Relaxed structures: Pbcn Mo2C(010) on Pm-3m LaPd3(110)

4 cells of Mo2C(010) on 4 of LaPd3(110), with [10-1] along [1-11]; the film is strained by +4.9% and −4.0% in the plane and +0.0% along its normal. The learned potential PET-MAD placed the film on the substrate, for up to three pairs of terminations. DFT then relaxed up to 6 Å on each side of the interface, with the rest of the substrate held and the rest of the film rigid, and the same atoms of each slab alone.

The interface (32 C, 16 La, 64 Mo and 48 Pd atoms), relaxed in r2SCAN+rVV10:
160
Lattice="4.1837 5.9167 0 -12.5512 5.9167 0 0 0 35.84" pbc="T T F"
La 0.005 0.014 6.637
La -8.363 5.93 6.637
La -4.179 5.93 6.637
La 0.005 5.93 6.637
Pd -4.182 2.962 6.861
Pd 0.001 2.962 6.861
Pd -8.366 8.879 6.861
Pd -4.182 8.879 6.861
Pd -2.089 1.433 8.064
Pd -6.271 4.492 8.065
Pd -2.088 4.492 8.065
Pd 2.096 4.492 8.065
Pd -10.457 7.349 8.064
Pd -6.273 7.349 8.064
Pd -2.089 7.349 8.064
Pd -6.271 10.409 8.065
Pd 0.004 0.005 9.543
Pd -8.364 5.921 9.543
Pd -4.18 5.921 9.543
Pd 0.004 5.921 9.543
La -4.186 2.961 9.659
La -0.003 2.961 9.659
La -8.37 8.878 9.659
La -4.186 8.878 9.659
Pd -2.091 1.474 11.096
Pd -6.277 4.446 11.092
Pd -2.093 4.446 11.092
Pd 2.09 4.446 11.092
Pd -10.459 7.391 11.096
Pd -6.275 7.391 11.096
Pd -2.091 7.391 11.096
Pd -6.277 10.363 11.092
La 0 5.92 12.544
La -0.008 0.019 12.589
Pd 0.063 2.949 12.633
Pd -4.243 2.978 12.629
La -8.368 5.919 12.569
La -4.171 5.907 12.587
Pd -8.413 8.883 12.585
Pd -4.134 8.877 12.591
Pd -2.129 1.57 13.909
Pd -2.05 4.358 13.921
Pd -6.272 7.465 13.95
Pd -6.275 10.297 13.967
Pd -6.258 4.504 14.097
Pd 2.089 4.469 14.069
Pd -10.471 7.345 14.095
Pd -2.079 7.38 14.074
Pd 0.009 5.924 15.394
Pd -8.369 5.919 15.478
Pd -4.195 5.961 15.585
La -8.53 8.885 15.596
La -4.007 8.877 15.611
Pd -8.325 11.803 15.592
La 0.261 2.937 15.829
La -4.419 3.005 15.815
Pd -1.915 1.55 16.548
Pd -2.248 4.389 16.57
Pd -6.209 7.492 16.633
Pd -6.335 10.252 16.667
Pd 1.912 4.945 17.07
Pd -1.868 6.918 17.078
Pd -6.449 4.949 17.16
Pd -10.261 6.901 17.176
C 0.631 3.802 18.519
C -5.75 6.74 18.541
C -0.575 8.085 18.516
C -10.926 5.164 18.552
Mo 3.933 5.951 18.647
Mo -3.883 5.946 18.653
Mo -2.862 1.539 18.828
Mo -1.261 4.442 18.831
Mo -8.927 4.461 18.806
Mo -7.746 7.435 18.806
Mo -2.463 8.853 18.86
Mo -10.028 8.95 18.857
Mo -0.021 2.289 19.983
C -2.063 2.99 20.02
Mo -4.106 3.688 19.982
C 3.207 4.561 20.029
Mo -6.339 5.302 20.02
Mo -10.334 6.594 20.028
C -3.145 7.33 20.035
Mo -5.102 8.107 20.028
Mo -7.389 9.705 20.023
Mo 1.204 5.177 20.059
C -8.336 5.947 20.071
Mo -1.139 6.717 20.062
Mo -2.709 1.688 21.627
Mo -1.414 4.289 21.629
C -5.212 4.457 21.586
Mo -8.986 4.625 21.632
Mo 3.825 5.817 21.608
C 0.031 5.945 21.628
Mo -3.768 6.077 21.609
Mo -7.688 7.271 21.631
C -11.465 7.437 21.588
Mo -2.473 8.747 21.607
C -6.246 8.907 21.616
Mo -10.017 9.063 21.605
C -1.531 0.78 23.073
Mo -0.083 2.375 23.096
Mo -4.041 3.602 23.096
C -7.816 3.727 23.077
Mo 1.211 5.093 23.107
C -2.591 5.197 23.073
Mo -6.375 5.322 23.105
Mo -10.299 6.574 23.108
Mo -1.149 6.801 23.106
Mo -5.073 8.042 23.112
C -8.857 8.168 23.078
Mo -7.419 9.771 23.111
C -4.676 2.248 24.611
C 0.553 3.728 24.611
C -10.952 5.207 24.611
C -5.722 6.686 24.611
Mo -2.683 1.609 24.653
Mo -1.441 4.372 24.658
Mo -8.958 4.567 24.653
Mo 3.789 5.851 24.658
Mo -3.729 6.047 24.653
Mo -7.716 7.33 24.658
Mo -2.487 8.809 24.658
Mo -10.004 9.005 24.653
Mo -0.029 2.354 26.093
C -2.061 2.986 26.106
Mo -4.094 3.624 26.095
Mo 1.136 5.103 26.095
Mo -6.304 5.313 26.093
C -8.336 5.944 26.106
Mo -10.37 6.582 26.095
Mo -1.075 6.792 26.093
C -3.107 7.424 26.106
Mo -5.14 8.062 26.095
Mo -7.35 9.75 26.093
C -9.382 10.382 26.106
Mo -2.722 1.712 27.674
Mo -1.394 4.268 27.671
C -5.195 4.469 27.711
Mo -8.997 4.67 27.674
Mo 3.836 5.747 27.671
C 0.034 5.949 27.711
Mo -3.768 6.149 27.674
Mo -7.669 7.226 27.671
C -11.471 7.428 27.711
Mo -2.44 8.706 27.671
C -6.241 8.907 27.711
Mo -10.043 9.108 27.674
Mo -0.292 2.345 28.921
Mo -3.821 3.636 28.921
Mo 1.409 5.115 28.921
Mo -6.568 5.303 28.921
Mo -10.096 6.594 28.921
Mo -1.338 6.782 28.921
Mo -4.867 8.074 28.921
Mo -7.614 9.741 28.921
C -1.533 0.77 29.243
C -7.809 3.729 29.243
C -2.579 5.208 29.243
C -8.854 8.166 29.243

The strained slab of Pbcn Mo2C(010) alone (32 C and 64 Mo atoms), relaxed in r2SCAN+rVV10:
96
Lattice="4.1837 5.9167 0 -12.5512 5.9167 0 0 0 24" pbc="T T F"
C -4.668 2.257 6.657
C 0.562 3.736 6.657
C -10.943 5.215 6.657
C -5.714 6.695 6.657
Mo -2.811 1.502 6.934
Mo -9.087 4.461 6.934
Mo -1.295 4.49 6.933
Mo -3.857 5.94 6.934
Mo 3.935 5.969 6.933
Mo -7.571 7.449 6.933
Mo -10.133 8.898 6.934
Mo -2.341 8.928 6.933
Mo -0.059 2.285 8.125
C -2.053 2.997 8.098
Mo -4.048 3.707 8.126
Mo -6.334 5.244 8.125
Mo 1.181 5.186 8.126
C -8.329 5.955 8.098
Mo -10.324 6.666 8.126
Mo -1.105 6.723 8.125
C -3.099 7.434 8.098
Mo -5.094 8.145 8.126
Mo -7.38 9.681 8.125
C -9.375 10.392 8.098
Mo -2.668 1.7 9.722
Mo -1.438 4.294 9.721
C -5.191 4.476 9.709
Mo -8.944 4.658 9.722
Mo 3.791 5.773 9.721
C 0.039 5.955 9.709
Mo -3.714 6.137 9.722
Mo -7.714 7.252 9.721
C -11.467 7.434 9.709
Mo -2.484 8.731 9.721
C -6.237 8.913 9.709
Mo -9.989 9.096 9.722
C -1.529 0.778 11.186
Mo -0.087 2.38 11.203
Mo -4.017 3.615 11.204
C -7.805 3.736 11.186
Mo 1.212 5.094 11.204
C -2.575 5.215 11.186
Mo -6.363 5.338 11.203
Mo -10.293 6.573 11.204
Mo -1.133 6.817 11.203
Mo -5.063 8.052 11.204
C -8.851 8.174 11.186
Mo -7.409 9.776 11.203
C -4.668 2.256 12.716
C 0.562 3.735 12.716
C -10.943 5.215 12.716
C -5.714 6.694 12.716
Mo -2.674 1.617 12.758
Mo -1.432 4.38 12.763
Mo -8.95 4.575 12.758
Mo 3.798 5.859 12.763
Mo -3.72 6.054 12.758
Mo -7.708 7.338 12.763
Mo -2.478 8.817 12.763
Mo -9.996 9.013 12.758
Mo -0.02 2.362 14.197
C -2.052 2.994 14.21
Mo -4.085 3.632 14.199
Mo 1.144 5.111 14.199
Mo -6.296 5.321 14.197
C -8.328 5.952 14.21
Mo -10.361 6.59 14.199
Mo -1.066 6.8 14.197
C -3.098 7.431 14.21
Mo -5.131 8.069 14.199
Mo -7.342 9.758 14.197
C -9.373 10.39 14.21
Mo -2.713 1.72 15.779
Mo -1.385 4.276 15.775
C -5.186 4.477 15.816
Mo -8.989 4.678 15.779
Mo 3.845 5.755 15.775
C 0.043 5.956 15.816
Mo -3.759 6.157 15.779
Mo -7.66 7.234 15.775
C -11.462 7.436 15.816
Mo -2.431 8.713 15.775
C -6.232 8.915 15.816
Mo -10.035 9.115 15.779
Mo -0.283 2.353 17.025
Mo -3.812 3.644 17.026
Mo 1.418 5.123 17.026
Mo -6.559 5.311 17.025
Mo -10.088 6.602 17.026
Mo -1.329 6.79 17.025
Mo -4.858 8.081 17.026
Mo -7.605 9.749 17.025
C -1.524 0.778 17.347
C -7.8 3.737 17.347
C -2.57 5.216 17.347
C -8.846 8.174 17.347

The interface (32 C, 16 La, 64 Mo and 48 Pd atoms), relaxed in r2SCAN+rVV10:
160
Lattice="4.1837 5.9167 0 -12.5512 5.9167 0 0 0 35.84" pbc="T T F"
La 0.005 0.014 6.616
La -8.363 5.93 6.616
La -4.179 5.93 6.616
La 0.005 5.93 6.616
Pd -4.182 2.962 6.841
Pd 0.001 2.962 6.841
Pd -8.366 8.879 6.841
Pd -4.182 8.879 6.841
Pd -2.089 1.433 8.043
Pd -6.271 4.492 8.044
Pd -2.088 4.492 8.044
Pd 2.096 4.492 8.044
Pd -10.457 7.349 8.043
Pd -6.273 7.349 8.043
Pd -2.089 7.349 8.043
Pd -6.271 10.409 8.044
Pd 0.004 0.005 9.523
Pd -8.364 5.921 9.523
Pd -4.18 5.921 9.523
Pd 0.004 5.921 9.523
La -4.186 2.961 9.639
La -0.003 2.961 9.639
La -8.37 8.878 9.639
La -4.186 8.878 9.639
Pd -2.091 1.474 11.076
Pd -6.277 4.446 11.072
Pd -2.093 4.446 11.072
Pd 2.09 4.446 11.072
Pd -10.459 7.391 11.076
Pd -6.275 7.391 11.076
Pd -2.091 7.391 11.076
Pd -6.277 10.363 11.072
La -0.026 0.014 12.55
La -8.367 5.926 12.52
La 0.014 5.932 12.538
Pd -4.243 2.983 12.636
Pd 0.048 2.953 12.591
La -4.151 5.917 12.581
Pd -8.371 8.855 12.572
Pd -4.154 8.872 12.557
Pd -2.071 4.366 13.834
Pd -2.111 1.584 13.894
Pd -6.294 10.295 13.944
Pd 2.103 4.406 14.005
Pd -6.245 4.514 14.044
Pd -10.48 7.373 14.014
Pd -6.238 7.37 14.1
Pd -2.038 7.392 14.087
Pd -8.519 5.883 15.449
Pd 0.056 5.939 15.391
Pd -12.506 5.909 15.477
La -8.44 8.753 15.549
La -4.026 8.951 15.467
Pd -4.152 6.05 15.687
La 0.245 2.911 15.8
La -4.511 3.136 15.927
Pd -2.125 4.392 16.424
Pd -2.043 1.543 16.527
Pd -6.495 10.228 16.695
Pd 2.112 4.811 16.818
Pd -10.318 6.864 17.121
Pd -6.662 5.255 17.16
Pd -1.678 6.883 17.273
Pd -5.5 7.69 17.393
C 0.861 1.659 18.526
C -5.367 4.375 18.52
C -6.57 9.059 18.518
C -0.23 5.951 18.591
Mo -9.066 4.466 18.733
Mo -3.959 5.871 18.695
Mo 3.616 6.088 18.67
Mo -7.99 7.505 18.729
Mo -2.964 1.456 18.803
Mo -1.655 4.485 18.831
Mo -2.758 8.93 18.779
Mo -10.156 8.97 18.797
C -2.288 2.972 20.128
C 2.998 4.601 20.09
Mo -6.531 5.364 20.13
C -8.538 5.986 20.077
Mo -10.54 6.608 20.138
C -3.371 7.386 20.091
Mo -0.289 2.4 20.186
Mo -4.263 3.616 20.184
Mo 0.988 5.117 20.168
Mo -1.379 6.826 20.174
Mo -5.31 8.087 20.155
Mo -7.621 9.799 20.198
Mo -9.159 4.612 21.609
Mo 3.59 5.906 21.627
Mo -3.955 6.072 21.626
C -5.943 6.718 21.649
Mo -7.938 7.356 21.607
Mo -2.73 8.823 21.613
Mo -10.188 9.069 21.631
Mo -2.89 1.649 21.674
C 0.348 3.765 21.677
Mo -1.672 4.377 21.667
C -11.156 5.26 21.655
C -0.725 8.188 21.673
Mo -6.589 5.361 23.149
Mo -0.313 2.414 23.165
Mo -4.231 3.632 23.163
Mo 0.997 5.125 23.16
C -2.812 5.245 23.2
Mo -10.508 6.607 23.154
C 2.447 6.716 23.207
Mo -1.367 6.835 23.164
Mo -5.28 8.081 23.151
C -9.062 8.2 23.185
C -3.846 9.681 23.186
Mo -7.623 9.804 23.154
C 0.866 1.545 24.656
Mo -2.936 1.679 24.663
Mo -1.608 4.371 24.666
C -5.409 4.503 24.656
Mo -9.212 4.637 24.663
Mo 3.622 5.85 24.666
C -0.18 5.983 24.656
Mo -3.982 6.116 24.663
Mo -7.883 7.329 24.666
Mo -2.654 8.808 24.666
C -6.455 8.941 24.656
Mo -10.258 9.075 24.663
Mo -0.276 2.392 26.205
C -2.272 3.023 26.161
Mo -4.268 3.66 26.207
C 2.957 4.502 26.161
Mo 0.961 5.14 26.207
Mo -6.551 5.351 26.205
C -8.548 5.981 26.161
Mo -10.544 6.619 26.207
Mo -1.321 6.83 26.205
C -3.318 7.461 26.161
Mo -5.314 8.098 26.207
Mo -7.597 9.788 26.205
Mo -2.908 1.656 27.664
C 0.34 3.762 27.742
Mo -1.64 4.392 27.665
Mo -9.183 4.614 27.664
Mo 3.589 5.871 27.665
Mo -3.954 6.093 27.664
C -5.935 6.721 27.742
Mo -7.916 7.35 27.665
C -0.706 8.2 27.742
Mo -2.686 8.829 27.665
Mo -10.229 9.052 27.664
C -6.981 11.158 27.742
Mo -0.301 2.188 29.021
Mo -4.25 3.859 29.02
Mo -6.577 5.146 29.021
Mo 0.98 5.338 29.02
Mo -1.347 6.625 29.021
Mo -10.525 6.817 29.02
Mo -5.295 8.296 29.02
Mo -7.623 9.584 29.021
C -2.797 5.241 29.287
C 2.433 6.721 29.287
C -9.072 8.2 29.287
C -3.843 9.679 29.287

The strained slab of Pbcn Mo2C(010) alone (32 C and 64 Mo atoms), relaxed in r2SCAN+rVV10:
96
Lattice="4.1837 5.9167 0 -12.5512 5.9167 0 0 0 24" pbc="T T F"
C 0.882 1.569 6.649
C -5.393 4.527 6.648
C -0.164 6.007 6.648
C -6.439 8.965 6.648
Mo -2.847 1.443 6.833
Mo -9.122 4.402 6.833
Mo -1.664 4.653 6.833
Mo -3.893 5.881 6.833
Mo 3.566 6.133 6.833
Mo -7.939 7.612 6.833
Mo -10.169 8.84 6.833
Mo -2.71 9.091 6.833
C -2.256 3.048 8.125
C 2.973 4.527 8.125
C -8.532 6.006 8.125
C -3.302 7.485 8.125
Mo -0.283 2.4 8.292
Mo -4.228 3.698 8.292
Mo 1.001 5.177 8.292
Mo -6.559 5.358 8.291
Mo -10.504 6.656 8.292
Mo -1.329 6.837 8.291
Mo -5.275 8.136 8.292
Mo -7.605 9.796 8.291
Mo -2.864 1.675 9.7
C -4.871 2.309 9.747
C 0.359 3.789 9.747
Mo -1.648 4.423 9.7
Mo -9.139 4.633 9.701
C -11.146 5.268 9.747
Mo 3.581 5.902 9.7
Mo -3.91 6.112 9.701
C -5.917 6.747 9.747
Mo -7.924 7.381 9.7
Mo -2.694 8.86 9.7
Mo -10.185 9.07 9.701
Mo -0.3 2.435 11.244
Mo -4.209 3.663 11.245
Mo 1.02 5.142 11.245
Mo -6.576 5.394 11.244
Mo -10.485 6.621 11.244
Mo -1.346 6.873 11.244
Mo -5.255 8.1 11.244
Mo -7.622 9.831 11.244
C -1.732 0.83 11.269
C -8.007 3.788 11.269
C -2.778 5.268 11.269
C -9.053 8.226 11.269
C 0.883 1.569 12.734
Mo -2.92 1.703 12.741
Mo -1.591 4.395 12.744
C -5.393 4.528 12.734
Mo -9.195 4.662 12.741
Mo 3.639 5.874 12.744
C -0.163 6.007 12.734
Mo -3.965 6.141 12.741
Mo -7.867 7.354 12.744
Mo -2.637 8.833 12.744
C -6.439 8.965 12.734
Mo -10.241 9.099 12.741
C -2.256 3.047 14.239
C 2.974 4.527 14.239
C -8.531 6.006 14.239
C -3.302 7.485 14.239
Mo -0.259 2.417 14.283
Mo -4.252 3.685 14.285
Mo 0.978 5.164 14.285
Mo -6.535 5.375 14.283
Mo -10.528 6.643 14.285
Mo -1.305 6.854 14.283
Mo -5.298 8.122 14.285
Mo -7.58 9.813 14.283
Mo -2.891 1.68 15.742
Mo -1.624 4.416 15.742
Mo -9.167 4.639 15.742
Mo 3.606 5.895 15.742
Mo -3.937 6.118 15.742
Mo -7.899 7.375 15.742
Mo -2.67 8.854 15.742
Mo -10.213 9.076 15.742
C -4.873 2.308 15.82
C 0.357 3.787 15.82
C -11.149 5.266 15.82
C -5.919 6.745 15.82
Mo -0.285 2.212 17.099
Mo -4.233 3.883 17.098
Mo -6.56 5.171 17.099
Mo 0.997 5.363 17.098
Mo -1.331 6.65 17.099
Mo -10.508 6.842 17.098
Mo -5.279 8.321 17.098
Mo -7.606 9.608 17.099
C -1.734 0.828 17.364
C -8.01 3.787 17.364
C -2.78 5.266 17.364
C -9.056 8.224 17.364

The interface (32 C, 16 La, 64 Mo and 48 Pd atoms), relaxed in r2SCAN+rVV10:
160
Lattice="4.1837 5.9167 0 -12.5512 5.9167 0 0 0 38.4" pbc="T T F"
Pd -10.461 6.893 7.623
Pd -6.277 6.893 7.623
Pd -2.094 6.893 7.623
Pd 2.09 6.893 7.623
La -4.179 2.943 8.539
La 0.005 2.943 8.539
La -8.363 8.859 8.539
La -4.179 8.859 8.539
Pd -8.368 5.822 8.896
Pd -4.184 5.822 8.896
Pd -0.001 5.822 8.896
Pd -8.368 11.739 8.896
Pd -6.275 4.38 10.155
Pd -2.091 4.38 10.155
Pd 2.093 4.38 10.155
Pd -6.275 10.296 10.155
Pd -2.09 1.546 10.258
Pd -10.457 7.462 10.258
Pd -6.274 7.462 10.258
Pd -2.09 7.462 10.258
Pd -4.182 2.982 11.617
Pd 0.002 2.982 11.617
Pd -8.365 8.898 11.617
Pd -4.182 8.898 11.617
La 0 -0.001 11.703
La -8.367 5.916 11.703
La -4.183 5.916 11.703
La 0 5.916 11.703
Pd -2.092 1.479 13.148
Pd -6.276 4.438 13.148
Pd -2.092 4.438 13.148
Pd 2.092 4.438 13.148
Pd -10.459 7.396 13.148
Pd -6.276 7.396 13.148
Pd -2.092 7.396 13.148
Pd -6.276 10.354 13.148
La -4.185 2.969 14.541
La -0.008 2.988 14.585
Pd -4.195 5.925 14.646
La -8.356 8.861 14.593
La -4.188 8.889 14.614
Pd -12.539 5.921 14.656
Pd -8.37 5.92 14.705
Pd 0.034 5.894 14.676
Pd -2.059 7.224 15.952
Pd -2.101 1.461 16.094
Pd 2.115 4.492 16.105
Pd -6.272 4.604 16.062
Pd -10.447 7.367 16.059
Pd -6.279 10.342 16.13
Pd -2.118 4.357 16.206
Pd -6.271 7.426 16.201
Pd -4.449 2.849 17.299
Pd 0.1 3.027 17.508
Pd -8.463 8.796 17.466
La 0.05 0.181 17.582
Pd -3.737 8.871 17.567
La -4.064 6.127 17.666
La -8.525 5.803 17.816
La 0.014 5.912 17.809
Pd -2.286 2.654 18.7
Pd -5.97 4.269 18.831
Pd -6.215 8.658 18.773
Pd 2.234 4.097 18.879
C 0.662 7.164 20.049
C -4.638 5.538 20.137
C -5.682 10.196 20.055
C 1.655 2.539 20.155
Mo -0.233 3.349 20.29
Mo -1.285 7.823 20.278
Mo -8.887 7.955 20.295
Mo -2.7 4.894 20.398
Mo 2.525 6.362 20.426
Mo -3.804 9.314 20.351
Mo -7.668 10.693 20.352
Mo -6.533 6.392 20.457
Mo -9.225 5.621 21.544
C -0.945 1.957 21.628
Mo -2.948 2.601 21.602
Mo -5.291 4.163 21.613
C -7.273 4.867 21.631
Mo -0.004 5.677 21.563
C -1.991 6.396 21.582
Mo -11.53 7.128 21.599
Mo -3.997 7.064 21.573
Mo -6.233 8.701 21.638
Mo 2.232 4.019 21.673
C -8.283 9.293 21.669
Mo -0.315 3.263 23.188
C -4.092 3.403 23.182
C 1.104 4.9 23.184
Mo -2.647 5.049 23.178
Mo -6.581 6.217 23.197
C -10.363 6.347 23.182
Mo 2.579 6.506 23.178
Mo -1.349 7.678 23.181
C -5.122 7.839 23.178
Mo -8.927 7.973 23.213
Mo -3.701 9.483 23.209
Mo -7.649 10.654 23.198
C -2.522 8.567 24.647
Mo -2.929 2.551 24.687
Mo 2.294 4.028 24.689
C -1.485 4.147 24.65
Mo -5.261 4.256 24.688
Mo -9.207 5.503 24.695
C 3.747 5.627 24.659
Mo -0.048 5.744 24.688
Mo -3.976 6.98 24.687
C -7.753 7.099 24.663
Mo -11.537 7.222 24.686
Mo -6.307 8.703 24.686
C 1.657 2.663 26.191
Mo -0.337 3.307 26.238
Mo -2.625 4.981 26.233
C -4.619 5.621 26.191
Mo -6.613 6.265 26.238
Mo 2.604 6.461 26.233
C 0.611 7.1 26.191
Mo -1.383 7.744 26.238
Mo -8.901 7.94 26.233
Mo -3.671 9.419 26.233
C -5.665 10.058 26.191
Mo -7.659 10.703 26.238
C -0.957 1.921 27.686
Mo -2.991 2.559 27.675
Mo 2.239 4.038 27.675
Mo -5.201 4.248 27.673
C -7.233 4.879 27.686
Mo -9.266 5.517 27.675
Mo 0.029 5.727 27.673
C -2.003 6.359 27.686
Mo -4.036 6.996 27.675
Mo -11.476 7.206 27.673
Mo -6.247 8.685 27.673
C -8.279 9.317 27.686
Mo -0.29 3.203 29.25
C -4.092 3.404 29.291
C 1.138 4.883 29.291
Mo -2.664 5.084 29.254
Mo -6.566 6.161 29.25
C -10.367 6.363 29.291
Mo 2.566 6.563 29.254
Mo -1.336 7.641 29.25
C -5.138 7.842 29.291
Mo -8.94 8.043 29.254
Mo -3.71 9.522 29.254
Mo -7.612 10.599 29.25
Mo 0.811 1.28 30.5
Mo -2.717 2.571 30.501
Mo 2.512 4.05 30.501
Mo -5.464 4.238 30.5
Mo -8.993 5.529 30.501
Mo -0.235 5.717 30.5
Mo -3.763 7.008 30.501
Mo -6.51 8.676 30.5
C -1.475 4.143 30.823
C 3.754 5.622 30.823
C -7.751 7.101 30.823
C -2.521 8.58 30.823
